Relaxed structures from a DFT study of SiH2Cl adsorbed on Si-terminated CoSi2(111) precovered with 4.0 (Cp) per nm²

They can include metastable forms and reference structures, such as a clean host or a free molecule. Learned potentials proposed many of the starting structures, and made any amorphous part.

A slab (C30Co48H30Si96), relaxed in rev-vdW-DF2 with the first 72 atoms held:
204
Lattice="13.1029 0 0 -6.5515 11.3475 0 0 0 30" pbc="T T F"
Si 4.368 0 6
Si 10.919 0 6
Si 1.092 1.891 6
Si 7.643 1.891 6
Si -2.184 3.783 6
Si 4.368 3.783 6
Si 1.092 5.674 6
Si 7.643 5.674 6
Si -2.184 7.565 6
Si 4.368 7.565 6
Si -5.46 9.456 6
Si 1.092 9.456 6
Co 2.184 0 6.772
Co 8.735 0 6.772
Co -1.092 1.891 6.772
Co 5.46 1.891 6.772
Co 2.184 3.783 6.772
Co 8.735 3.783 6.772
Co -1.092 5.674 6.772
Co 5.459 5.674 6.772
Co -4.368 7.565 6.772
Co 2.184 7.565 6.772
Co -1.092 9.456 6.772
Co 5.459 9.456 6.772
Si 0 0 7.544
Si 6.551 0 7.544
Si 3.276 1.891 7.544
Si 9.827 1.891 7.544
Si 0 3.783 7.544
Si 6.551 3.783 7.544
Si -3.276 5.674 7.544
Si 3.276 5.674 7.544
Si 0 7.565 7.544
Si 6.551 7.565 7.544
Si -3.276 9.456 7.544
Si 3.276 9.456 7.544
Si 2.184 0 9.088
Si 8.735 0 9.088
Si -1.092 1.891 9.088
Si 5.46 1.891 9.088
Si 2.184 3.783 9.088
Si 8.735 3.783 9.088
Si -1.092 5.674 9.088
Si 5.459 5.674 9.088
Si -4.368 7.565 9.088
Si 2.184 7.565 9.088
Si -1.092 9.456 9.088
Si 5.459 9.456 9.088
Co 0 0 9.861
Co 6.551 0 9.861
Co 3.276 1.891 9.861
Co 9.827 1.891 9.861
Co 0 3.783 9.861
Co 6.551 3.783 9.861
Co -3.276 5.674 9.861
Co 3.276 5.674 9.861
Co 0 7.565 9.861
Co 6.551 7.565 9.861
Co -3.276 9.456 9.861
Co 3.276 9.456 9.861
Si 4.368 0 10.633
Si 10.919 0 10.633
Si 1.092 1.891 10.633
Si 7.643 1.891 10.633
Si -2.184 3.783 10.633
Si 4.368 3.783 10.633
Si 1.092 5.674 10.633
Si 7.643 5.674 10.633
Si -2.184 7.565 10.633
Si 4.368 7.565 10.633
Si -5.46 9.456 10.633
Si 1.092 9.456 10.633
Si 6.55 0.007 12.178
Si 3.271 1.87 12.181
Si 9.847 1.898 12.169
Si 0.001 3.768 12.168
Si 6.548 3.811 12.168
Si -3.258 5.683 12.18
Si 3.279 5.678 12.18
Si 6.554 7.55 12.171
Si -0.007 7.587 12.168
Si -3.258 9.448 12.184
Si 3.272 9.468 12.179
Si 6.548 11.346 12.175
Co 7.651 1.922 12.895
Co -2.163 3.771 12.943
Co 4.369 3.78 12.941
Co 1.073 5.686 12.896
Co 4.367 7.567 12.944
Co -5.457 9.454 12.916
Co 10.93 0.022 12.995
Co 1.071 1.884 12.99
Co 7.655 5.675 12.975
Co -2.157 7.584 13.003
Co 1.062 9.467 12.988
Co -2.165 11.324 12.983
Si 8.728 0.023 13.626
Si 2.182 3.79 13.625
Si 5.46 1.899 13.659
Si 8.742 3.798 13.698
Si -1.087 5.683 13.71
Si 5.463 5.673 13.718
Si -4.361 7.564 13.661
Si 2.183 7.577 13.661
Si 5.467 9.447 13.661
Si -4.367 11.329 13.667
Si -1.08 1.88 13.804
Si -1.086 9.458 13.834
Si 7.613 1.91 15.154
Si -2.18 3.787 15.181
Si 1.108 5.697 15.154
Si 7.632 9.44 15.238
Si 1.113 1.803 15.327
Si 4.382 3.765 15.282
Si 7.603 5.625 15.325
Si -2.087 7.549 15.34
Si 4.377 7.544 15.291
Si 1.084 9.431 15.336
Si -2.167 11.332 15.318
Si 4.46 11.293 15.332
Co 8.761 0.013 15.875
Co 5.467 1.89 15.944
Co 2.172 3.77 15.885
Co -4.325 7.541 15.924
Co 2.182 7.546 15.935
Co 5.49 9.392 15.924
Co -4.342 11.3 15.935
Co 8.763 3.726 16.027
Co -1.042 5.616 16.056
Co 5.4 5.652 16.069
Co -1.074 1.871 16.266
Co -1.06 9.472 16.318
Si 9.789 1.852 16.445
Si 0.069 3.792 16.46
Si 6.645 0.112 16.582
Si 3.198 5.659 16.568
Si -3.326 9.418 16.605
Si 6.576 3.74 16.743
Si 9.806 5.703 16.687
Si 6.626 7.55 16.738
Si 3.289 1.923 16.8
Si 0.089 7.475 16.817
Si 3.29 9.471 16.764
Si -6.483 11.235 16.892
C 9.772 3.23 18.005
C -1.171 4.51 18.001
C 10.969 2.235 18.062
C -0.869 2.98 18.062
C 10.393 4.64 18.191
C 5.342 5.646 18.152
C -0.584 9.356 18.31
C -2.054 9.439 18.386
H 1.775 9.274 18.463
C 6.149 4.406 18.552
C 6.182 6.86 18.551
H 7.847 8.996 18.623
H 10.872 1.38 18.739
H 9.002 2.976 18.742
H -0.577 5.051 18.744
H 4.352 5.638 18.652
C -0.196 7.959 18.748
C 2.815 9.537 18.696
H 0.003 10.189 18.719
H -2.498 10.395 18.682
H 2.239 1.206 18.817
C 3.061 1.95 18.768
H -0.093 2.647 18.761
H 5.501 10.291 18.83
C 6.482 10.796 18.867
H 5.568 3.602 19.022
H 1.809 3.845 19.014
H 5.634 7.68 19.037
H 8.964 0.382 19.12
C -2.488 8.216 19.085
H 10.148 5.032 19.194
C -5.503 9.879 19.209
C -1.428 7.403 19.316
H 0.729 7.826 19.321
C 2.62 3.228 19.395
C 7.26 4.941 19.364
C 7.287 6.294 19.351
H 3.505 7.479 19.365
H -3.519 8.004 19.351
H 4.794 0.625 19.481
C 2.869 10.803 19.465
C 4.191 1.516 19.636
C 3.439 8.541 19.596
H -1.481 6.452 19.84
C -0.01 0.47 19.947
H 7.958 4.315 19.92
H 8.008 6.907 19.894
H 12.357 1.25 20.111
C -4.851 10.341 20.314
C 3.383 3.483 20.493
C 4.358 2.417 20.645
C 3.851 9.167 20.736
C 3.486 10.57 20.66
C 1.03 0.19 20.782
H -3.974 9.897 20.784
H 3.291 4.347 21.153
H 5.111 2.362 21.431
H 3.674 11.304 21.443
H 4.366 8.701 21.577
H 1.319 0.766 21.66

A slab (C30Co48H30Si96), relaxed in rev-vdW-DF2 with the first 72 atoms held:
204
Lattice="13.1029 0 0 -6.5515 11.3475 0 0 0 30" pbc="T T F"
Si 4.368 0 6
Si 10.919 0 6
Si 1.092 1.891 6
Si 7.643 1.891 6
Si -2.184 3.783 6
Si 4.368 3.783 6
Si 1.092 5.674 6
Si 7.643 5.674 6
Si -2.184 7.565 6
Si 4.368 7.565 6
Si -5.46 9.456 6
Si 1.092 9.456 6
Co 2.184 0 6.772
Co 8.735 0 6.772
Co -1.092 1.891 6.772
Co 5.46 1.891 6.772
Co 2.184 3.783 6.772
Co 8.735 3.783 6.772
Co -1.092 5.674 6.772
Co 5.459 5.674 6.772
Co -4.368 7.565 6.772
Co 2.184 7.565 6.772
Co -1.092 9.456 6.772
Co 5.459 9.456 6.772
Si 0 0 7.544
Si 6.551 0 7.544
Si 3.276 1.891 7.544
Si 9.827 1.891 7.544
Si 0 3.783 7.544
Si 6.551 3.783 7.544
Si -3.276 5.674 7.544
Si 3.276 5.674 7.544
Si 0 7.565 7.544
Si 6.551 7.565 7.544
Si -3.276 9.456 7.544
Si 3.276 9.456 7.544
Si 2.184 0 9.088
Si 8.735 0 9.088
Si -1.092 1.891 9.088
Si 5.46 1.891 9.088
Si 2.184 3.783 9.088
Si 8.735 3.783 9.088
Si -1.092 5.674 9.088
Si 5.459 5.674 9.088
Si -4.368 7.565 9.088
Si 2.184 7.565 9.088
Si -1.092 9.456 9.088
Si 5.459 9.456 9.088
Co 0 0 9.861
Co 6.551 0 9.861
Co 3.276 1.891 9.861
Co 9.827 1.891 9.861
Co 0 3.783 9.861
Co 6.551 3.783 9.861
Co -3.276 5.674 9.861
Co 3.276 5.674 9.861
Co 0 7.565 9.861
Co 6.551 7.565 9.861
Co -3.276 9.456 9.861
Co 3.276 9.456 9.861
Si 4.368 0 10.633
Si 10.919 0 10.633
Si 1.092 1.891 10.633
Si 7.643 1.891 10.633
Si -2.184 3.783 10.633
Si 4.368 3.783 10.633
Si 1.092 5.674 10.633
Si 7.643 5.674 10.633
Si -2.184 7.565 10.633
Si 4.368 7.565 10.633
Si -5.46 9.456 10.633
Si 1.092 9.456 10.633
Si 13.09 0.018 12.161
Si 3.299 1.892 12.189
Si 9.834 1.891 12.188
Si -0.002 3.786 12.169
Si 6.568 3.789 12.168
Si 3.284 5.673 12.167
Si 9.819 5.684 12.178
Si 0.005 7.571 12.178
Si 6.537 7.558 12.167
Si 3.26 9.438 12.177
Si -3.281 9.465 12.173
Si 0.011 11.331 12.174
Co 7.643 1.892 12.933
Co 1.101 5.676 12.931
Co -2.175 7.592 12.949
Co 7.62 9.477 12.905
Co 4.364 11.339 12.943
Co 1.095 1.895 12.953
Co -2.187 3.789 12.956
Co 4.403 3.811 12.965
Co 7.623 5.678 13.002
Co 4.367 7.543 12.951
Co 1.074 9.447 13.006
Co -2.166 11.319 12.966
Si 5.471 1.886 13.647
Si 2.2 3.788 13.64
Si -4.377 7.589 13.606
Si 2.188 0.01 13.665
Si -1.09 1.89 13.671
Si 8.735 3.78 13.688
Si -1.095 5.682 13.664
Si 2.172 7.561 13.728
Si 5.445 9.462 13.687
Si 2.188 11.34 13.659
Si 5.468 5.673 13.801
Si -1.089 9.444 13.8
Si 1.043 5.61 15.224
Si 4.343 7.562 15.191
Si -5.489 9.522 15.173
Si 1.096 1.896 15.31
Si 7.685 1.899 15.253
Si -2.156 3.787 15.314
Si 4.474 3.762 15.28
Si 7.645 5.584 15.337
Si -2.189 7.546 15.267
Si 1.063 9.42 15.343
Si -2.138 11.298 15.281
Si 4.442 11.329 15.28
Co 8.7 7.566 15.85
Co 2.195 -0.001 15.947
Co 5.501 1.844 15.905
Co -1.066 1.908 15.942
Co 2.253 3.783 15.9
Co -1.106 5.671 15.949
Co 2.225 11.329 15.923
Co 8.777 3.761 15.971
Co 5.475 9.41 16.024
Co 2.176 7.5 16.07
Co 5.468 5.669 16.275
Co -1.134 9.413 16.276
Si 6.596 7.594 16.449
Si 3.236 5.633 16.509
Si -3.403 9.433 16.513
Si 3.319 1.877 16.556
Si 9.85 1.861 16.596
Si -0.009 7.483 16.638
Si 6.636 0.054 16.7
Si 3.244 9.494 16.669
Si 0.091 3.813 16.796
Si -3.284 5.728 16.802
Si -6.537 11.336 16.773
Si 6.604 3.644 16.855
C 3.221 7.094 18.024
C 5.369 8.37 17.985
C 4.407 6.09 18.098
C 5.678 6.84 18.076
C 3.842 8.496 18.201
C -1.301 10.056 18.262
C -0.78 8.718 18.481
H -2.327 10.323 18.536
H 8.332 5.363 18.565
C -0.212 11.021 18.602
C -0.009 0.219 18.729
H 0.34 1.264 18.709
C 9.3 5.868 18.725
H -1.468 7.91 18.746
H 5.967 8.938 18.704
C 6.551 3.552 18.83
C 0.272 3.844 18.781
H 4.316 5.298 18.846
H 6.436 6.556 18.817
H 2.452 6.829 18.753
H -4.584 8.011 18.893
H 6.059 0.604 19.096
H 10.88 0.646 19.085
H -0.629 3.26 19.058
H 4.289 3.324 19.114
H 6.643 4.634 19.06
C 0.534 8.881 19.11
H 1.891 2.26 19.212
H -0.589 5.907 19.168
H 3.626 8.913 19.2
C 0.864 10.203 19.163
C -3.992 7.213 19.336
H -4.6 10.584 19.348
C 11.783 0.136 19.425
H 8.678 2.959 19.413
C 1.505 3.261 19.396
C 0.215 5.21 19.369
H 1.151 8.054 19.446
C 5.287 3.069 19.461
H 1.809 10.617 19.519
C 7.616 2.849 19.606
H 10.467 4.116 19.6
C -5.657 10.731 19.563
C 10.128 5.143 19.719
C 2.057 4.17 20.247
C 1.255 5.379 20.231
C 5.594 2.267 20.517
C -3.33 7.256 20.527
C 5.369 10.704 20.535
C 7.041 2.138 20.611
C 6.742 10.236 20.621
C -2.695 5.972 20.763
H 1.443 6.258 20.849
H 2.948 4.02 20.855
H 4.877 1.778 21.178
H -3.283 8.112 21.202
H 4.583 10.467 21.254
H 7.568 1.55 21.362
H 7.133 9.586 21.404
H -2.082 5.724 21.628

A slab (C30Co48H30Si96), relaxed in rev-vdW-DF2 with the first 72 atoms held:
204
Lattice="13.1029 0 0 -6.5515 11.3475 0 0 0 30" pbc="T T F"
Si 4.368 0 6
Si 10.919 0 6
Si 1.092 1.891 6
Si 7.643 1.891 6
Si -2.184 3.783 6
Si 4.368 3.783 6
Si 1.092 5.674 6
Si 7.643 5.674 6
Si -2.184 7.565 6
Si 4.368 7.565 6
Si -5.46 9.456 6
Si 1.092 9.456 6
Co 2.184 0 6.772
Co 8.735 0 6.772
Co -1.092 1.891 6.772
Co 5.46 1.891 6.772
Co 2.184 3.783 6.772
Co 8.735 3.783 6.772
Co -1.092 5.674 6.772
Co 5.459 5.674 6.772
Co -4.368 7.565 6.772
Co 2.184 7.565 6.772
Co -1.092 9.456 6.772
Co 5.459 9.456 6.772
Si 0 0 7.544
Si 6.551 0 7.544
Si 3.276 1.891 7.544
Si 9.827 1.891 7.544
Si 0 3.783 7.544
Si 6.551 3.783 7.544
Si -3.276 5.674 7.544
Si 3.276 5.674 7.544
Si 0 7.565 7.544
Si 6.551 7.565 7.544
Si -3.276 9.456 7.544
Si 3.276 9.456 7.544
Si 2.184 0 9.088
Si 8.735 0 9.088
Si -1.092 1.891 9.088
Si 5.46 1.891 9.088
Si 2.184 3.783 9.088
Si 8.735 3.783 9.088
Si -1.092 5.674 9.088
Si 5.459 5.674 9.088
Si -4.368 7.565 9.088
Si 2.184 7.565 9.088
Si -1.092 9.456 9.088
Si 5.459 9.456 9.088
Co 0 0 9.861
Co 6.551 0 9.861
Co 3.276 1.891 9.861
Co 9.827 1.891 9.861
Co 0 3.783 9.861
Co 6.551 3.783 9.861
Co -3.276 5.674 9.861
Co 3.276 5.674 9.861
Co 0 7.565 9.861
Co 6.551 7.565 9.861
Co -3.276 9.456 9.861
Co 3.276 9.456 9.861
Si 4.368 0 10.633
Si 10.919 0 10.633
Si 1.092 1.891 10.633
Si 7.643 1.891 10.633
Si -2.184 3.783 10.633
Si 4.368 3.783 10.633
Si 1.092 5.674 10.633
Si 7.643 5.674 10.633
Si -2.184 7.565 10.633
Si 4.368 7.565 10.633
Si -5.46 9.456 10.633
Si 1.092 9.456 10.633
Si -0.006 0.02 12.168
Si 3.272 1.901 12.179
Si 9.845 1.881 12.184
Si -0.001 3.787 12.178
Si 6.548 3.779 12.175
Si 3.296 5.678 12.169
Si 9.823 5.651 12.181
Si 6.552 7.549 12.168
Si -0.003 7.591 12.168
Si -3.272 9.459 12.18
Si 3.293 9.464 12.18
Si 0.003 11.331 12.171
Co 4.367 0 12.944
Co 7.646 1.887 12.916
Co 1.101 5.702 12.895
Co -2.182 7.561 12.94
Co 4.389 7.551 12.944
Co 7.625 9.466 12.896
Co 10.946 0.017 13.003
Co 1.062 1.9 12.988
Co -2.164 3.757 12.984
Co 4.379 3.803 12.995
Co 7.623 5.664 12.99
Co 1.104 9.456 12.976
Si 2.177 3.803 13.626
Si -4.369 7.571 13.625
Si 2.183 0.01 13.661
Si 5.467 1.88 13.661
Si 8.736 3.762 13.666
Si -1.091 5.68 13.658
Si 2.191 7.578 13.698
Si -1.089 9.453 13.718
Si 5.464 9.463 13.71
Si 2.191 11.345 13.661
Si -1.086 1.891 13.835
Si 5.472 5.66 13.804
Si 7.632 1.871 15.238
Si 1.063 5.688 15.153
Si 4.373 7.566 15.181
Si -5.443 9.476 15.154
Si 1.085 1.863 15.336
Si 4.461 3.724 15.332
Si -2.167 3.763 15.318
Si 7.664 5.582 15.328
Si -2.169 7.544 15.282
Si 1.052 9.403 15.325
Si -2.174 11.323 15.292
Si 4.465 11.327 15.34
Co 5.49 1.823 15.924
Co 8.761 3.73 15.935
Co 2.21 3.792 15.876
Co -1.083 5.669 15.942
Co 8.724 7.548 15.885
Co -4.37 11.325 15.934
Co 2.226 11.319 15.924
Co 2.213 7.504 16.027
Co -1.151 9.43 16.069
Co 5.51 9.395 16.056
Co -1.059 1.903 16.319
Co 5.478 5.65 16.267
Si 3.238 5.63 16.446
Si 6.621 7.57 16.46
Si 9.777 1.849 16.605
Si 0.094 3.891 16.583
Si -3.353 9.437 16.568
Si 0.026 7.518 16.742
Si 3.255 9.481 16.688
Si 0.074 11.328 16.738
Si 3.29 1.901 16.764
Si -3.261 5.701 16.798
Si -6.461 11.254 16.817
Si 6.62 3.666 16.893
C 3.222 7.007 18.006
C 5.381 8.287 18.001
C 4.42 6.012 18.063
C 5.685 6.758 18.062
C 3.843 8.418 18.191
C -1.21 9.419 18.152
C -0.586 1.785 18.311
C 11.047 1.865 18.386
H 1.77 1.714 18.46
H 7.845 1.423 18.622
C -0.401 8.181 18.552
C -0.372 10.634 18.55
C -0.196 0.388 18.749
C 2.815 1.96 18.696
H 0 2.618 18.721
H 10.601 2.819 18.684
H 4.323 5.158 18.74
H 2.451 6.753 18.742
H 5.976 8.829 18.745
H -2.199 9.409 18.652
H 5.501 2.724 18.831
H 8.799 4.974 18.816
C 9.622 5.717 18.766
H 6.461 6.426 18.761
C 6.484 3.226 18.867
H 5.629 0.106 19.036
H -0.979 7.375 19.022
H 8.373 7.612 19.031
C 10.614 0.641 19.084
H 2.439 4.153 19.145
C 7.6 2.306 19.209
H 3.598 8.81 19.194
H 0.729 0.257 19.322
H 9.584 0.427 19.349
H -3.069 11.234 19.34
C 5.124 11.178 19.316
C -3.918 6.991 19.404
C 0.709 8.718 19.364
C 0.734 10.071 19.352
C 2.886 3.217 19.478
H -1.743 4.388 19.461
C 3.427 0.946 19.584
C -2.347 5.277 19.626
H 5.073 10.226 19.84
C 6.547 4.247 19.947
H 1.409 8.093 19.92
H 1.454 10.685 19.894
H 5.812 5.029 20.113
C 8.253 2.768 20.314
C -3.15 7.239 20.5
C -2.174 6.17 20.64
C 3.851 1.556 20.73
C 3.502 2.963 20.669
H 9.13 2.321 20.783
C 7.587 3.965 20.782
H -3.238 8.098 21.166
H -1.418 6.11 21.422
H 3.702 3.687 21.459
H 4.363 1.075 21.563
H 7.878 4.541 21.66

A slab (C30Co48H30Si96), relaxed in rev-vdW-DF2 with the first 72 atoms held:
204
Lattice="13.1029 0 0 -6.5515 11.3475 0 0 0 30" pbc="T T F"
Si 4.368 0 6
Si 10.919 0 6
Si 1.092 1.891 6
Si 7.643 1.891 6
Si -2.184 3.783 6
Si 4.368 3.783 6
Si 1.092 5.674 6
Si 7.643 5.674 6
Si -2.184 7.565 6
Si 4.368 7.565 6
Si -5.46 9.456 6
Si 1.092 9.456 6
Co 2.184 0 6.772
Co 8.735 0 6.772
Co -1.092 1.891 6.772
Co 5.46 1.891 6.772
Co 2.184 3.783 6.772
Co 8.735 3.783 6.772
Co -1.092 5.674 6.772
Co 5.459 5.674 6.772
Co -4.368 7.565 6.772
Co 2.184 7.565 6.772
Co -1.092 9.456 6.772
Co 5.459 9.456 6.772
Si 0 0 7.544
Si 6.551 0 7.544
Si 3.276 1.891 7.544
Si 9.827 1.891 7.544
Si 0 3.783 7.544
Si 6.551 3.783 7.544
Si -3.276 5.674 7.544
Si 3.276 5.674 7.544
Si 0 7.565 7.544
Si 6.551 7.565 7.544
Si -3.276 9.456 7.544
Si 3.276 9.456 7.544
Si 2.184 0 9.088
Si 8.735 0 9.088
Si -1.092 1.891 9.088
Si 5.46 1.891 9.088
Si 2.184 3.783 9.088
Si 8.735 3.783 9.088
Si -1.092 5.674 9.088
Si 5.459 5.674 9.088
Si -4.368 7.565 9.088
Si 2.184 7.565 9.088
Si -1.092 9.456 9.088
Si 5.459 9.456 9.088
Co 0 0 9.861
Co 6.551 0 9.861
Co 3.276 1.891 9.861
Co 9.827 1.891 9.861
Co 0 3.783 9.861
Co 6.551 3.783 9.861
Co -3.276 5.674 9.861
Co 3.276 5.674 9.861
Co 0 7.565 9.861
Co 6.551 7.565 9.861
Co -3.276 9.456 9.861
Co 3.276 9.456 9.861
Si 4.368 0 10.633
Si 10.919 0 10.633
Si 1.092 1.891 10.633
Si 7.643 1.891 10.633
Si -2.184 3.783 10.633
Si 4.368 3.783 10.633
Si 1.092 5.674 10.633
Si 7.643 5.674 10.633
Si -2.184 7.565 10.633
Si 4.368 7.565 10.633
Si -5.46 9.456 10.633
Si 1.092 9.456 10.633
Si -0.013 0.02 12.166
Si 3.283 1.887 12.182
Si 9.843 1.884 12.183
Si 0.002 3.785 12.177
Si 6.551 3.783 12.173
Si 3.298 5.678 12.165
Si 9.827 5.665 12.181
Si -0.003 7.594 12.171
Si 6.544 7.554 12.166
Si -3.277 9.466 12.18
Si 3.278 9.466 12.183
Si -0.002 11.335 12.178
Co 7.641 1.887 12.912
Co 1.103 5.703 12.88
Co -2.177 7.585 12.947
Co 4.379 7.554 12.944
Co 7.62 9.47 12.892
Co 10.938 0.017 13.002
Co 1.068 1.896 12.979
Co -2.166 3.763 12.974
Co 4.384 3.8 12.977
Co 7.626 5.672 12.983
Co 1.08 9.457 12.994
Co -2.175 11.326 12.985
Si 2.186 3.797 13.616
Si -1.09 5.685 13.645
Si -4.374 7.578 13.622
Si 2.179 0.008 13.661
Si 8.738 0.002 13.666
Si 5.468 1.885 13.673
Si 8.736 3.768 13.661
Si 2.186 7.58 13.699
Si 5.456 9.465 13.703
Si -1.083 1.891 13.823
Si 5.469 5.664 13.794
Si -1.089 9.451 13.798
Si 1.08 5.665 15.121
Si -5.455 9.483 15.146
Si 7.644 1.894 15.228
Si 4.357 7.572 15.18
Si 1.095 1.864 15.328
Si 4.463 3.724 15.317
Si -2.16 3.759 15.304
Si 7.655 5.582 15.318
Si -2.178 7.542 15.262
Si 1.078 9.438 15.332
Si -2.139 11.315 15.333
Si 4.466 11.335 15.341
Co 5.505 1.841 15.937
Co 8.773 3.748 15.93
Co 2.218 3.789 15.865
Co -1.073 5.665 15.931
Co 8.727 7.54 15.884
Co -4.352 11.334 15.933
Co 2.235 11.343 15.93
Co 2.187 7.508 16.045
Co 5.502 9.396 16.047
Co 5.471 5.661 16.25
Co -1.118 9.41 16.246
Co -1.047 1.906 16.307
Si 3.234 5.63 16.441
Si 6.622 7.577 16.45
Si -3.402 9.432 16.54
Si 9.79 1.872 16.615
Si 0.105 3.889 16.565
Si 0.01 7.482 16.622
Si 3.256 9.492 16.698
Si 6.638 0.044 16.762
Si 3.305 1.917 16.794
Si -3.246 5.7 16.797
Si -6.455 11.254 16.799
Si 6.629 3.692 16.893
C 4.429 6.014 18.048
C 5.69 6.767 18.047
C 3.229 7.002 18.006
C 5.378 8.297 17.995
C 3.839 8.417 18.197
C -1.298 9.91 18.224
C -0.53 1.786 18.289
C 11.112 1.921 18.394
C -0.739 8.558 18.367
H 1.863 1.618 18.565
H 7.976 1.564 18.637
H -1.426 7.748 18.63
H -2.329 10.086 18.556
C -0.177 0.379 18.728
H 0.099 2.6 18.671
H 10.704 2.896 18.677
H 4.333 5.159 18.723
H 6.467 6.43 18.742
H 5.974 8.839 18.737
C -0.249 10.884 18.667
C 2.859 2.044 18.751
C 9.723 5.723 18.778
H 2.478 6.73 18.755
H 5.571 2.751 18.86
C 6.53 3.298 18.883
H 2.219 4.215 18.933
H 8.98 4.906 18.872
C 10.651 0.719 19.112
H 8.326 7.502 19.095
C 0.523 8.728 19.103
H 5.986 0.424 19.225
C 7.689 2.432 19.226
H 3.6 8.796 19.207
C 0.809 10.05 19.25
H 0.746 0.223 19.3
C 5.132 11.213 19.317
H 9.623 0.557 19.42
C 2.754 3.382 19.386
H -1.491 4.566 19.376
C -3.89 6.965 19.422
H 1.131 7.899 19.458
C -2.157 5.405 19.568
H 3.769 0.169 19.675
H 1.706 10.448 19.722
C 3.583 1.235 19.761
H 5.056 10.264 19.843
C 6.546 4.322 19.963
H 5.773 5.064 20.131
C 8.319 2.921 20.333
C -1.997 6.336 20.55
C -3.076 7.308 20.459
C 3.374 3.354 20.601
C 3.894 2.02 20.832
H 9.218 2.518 20.799
C 7.595 4.085 20.802
H -3.196 8.173 21.111
H 3.461 4.186 21.3
H -1.187 6.366 21.278
H 4.435 1.704 21.724
H 7.854 4.669 21.684
